Relaxed structures from a DFT study of one Ru atom on free-standing monolayer 1H-MoS2 with two neighbouring S vacancies in the upper face

They can include metastable forms and reference structures, such as a clean host or a free molecule. Learned potentials proposed many of the starting structures, and made any amorphous part.

A slab (Mo27RuS52, net moment 2 μB), relaxed in r2SCAN+rVV10:
80
Lattice="14.2758 8.2421 0 -14.2758 8.2421 0 0 0 17" pbc="T T F"
S -0.961 1.977 6.579
S 1.231 14.664 6.579
S 2.37 1.369 6.796
S 0.823 4.351 6.934
S -10.096 6.779 6.934
Ru 0.094 0.054 7.056
S 3.972 4.123 7.113
S -2.489 4.247 7.08
S -0.819 6.965 7.148
S -8.719 9.621 7.113
S 10.282 9.623 7.145
S 2.434 12.206 7.08
S -0.801 12.335 7.144
S 5.623 12.292 7.149
S -5.552 4.114 7.197
S 7.141 4.123 7.197
S -7.082 6.856 7.171
S -3.982 6.913 7.207
S 2.397 6.923 7.171
S 5.559 6.857 7.211
S 8.737 6.865 7.219
S -5.558 9.628 7.21
S -2.394 9.644 7.213
S 0.786 9.619 7.197
S 3.996 9.579 7.207
S 7.155 9.589 7.214
S -3.962 12.376 7.219
S 11.994 6.925 7.258
Mo 0.663 2.446 8.256
Mo -11.826 7.594 8.256
Mo -2.341 2.368 8.536
Mo 0.881 13.273 8.535
Mo 3.856 2.226 8.568
Mo 2.356 5.033 8.647
Mo -0.81 5.069 8.607
Mo -8.739 7.766 8.647
Mo 3.985 13.248 8.607
Mo -7.133 5.03 8.737
Mo 5.524 5.003 8.733
Mo -3.982 5.065 8.741
Mo 0.79 7.791 8.736
Mo -7.181 10.525 8.733
Mo 2.395 10.503 8.741
Mo 8.723 5.036 8.772
Mo -5.563 7.797 8.766
Mo -2.387 7.812 8.759
Mo 3.971 7.768 8.766
Mo 7.143 7.768 8.775
Mo 10.343 7.799 8.758
Mo -3.977 10.545 8.774
Mo 5.572 10.511 8.759
Mo 8.746 10.528 8.752
Mo -0.785 10.552 8.752
Mo -2.35 13.301 8.758
Mo 13.435 7.758 8.905
S 1.978 1.142 9.848
S 0.716 3.977 10.081
S -10.473 6.874 10.081
S 3.867 4.002 10.199
S -2.308 4.074 10.196
S -8.876 9.59 10.199
S 10.471 9.667 10.234
S 2.375 12.449 10.196
S -0.669 12.477 10.234
S -5.549 4.123 10.308
S 7.1 4.099 10.303
S -0.793 6.827 10.26
S 2.358 6.81 10.277
S 5.539 6.821 10.317
S -7.199 6.88 10.277
S -3.967 6.879 10.323
S 8.741 6.881 10.319
S -5.599 9.629 10.316
S -2.372 9.644 10.325
S 0.796 9.617 10.308
S 3.974 9.61 10.323
S 7.166 9.608 10.326
S -3.946 12.372 10.319
S 5.516 12.385 10.261
S 11.846 6.84 10.421
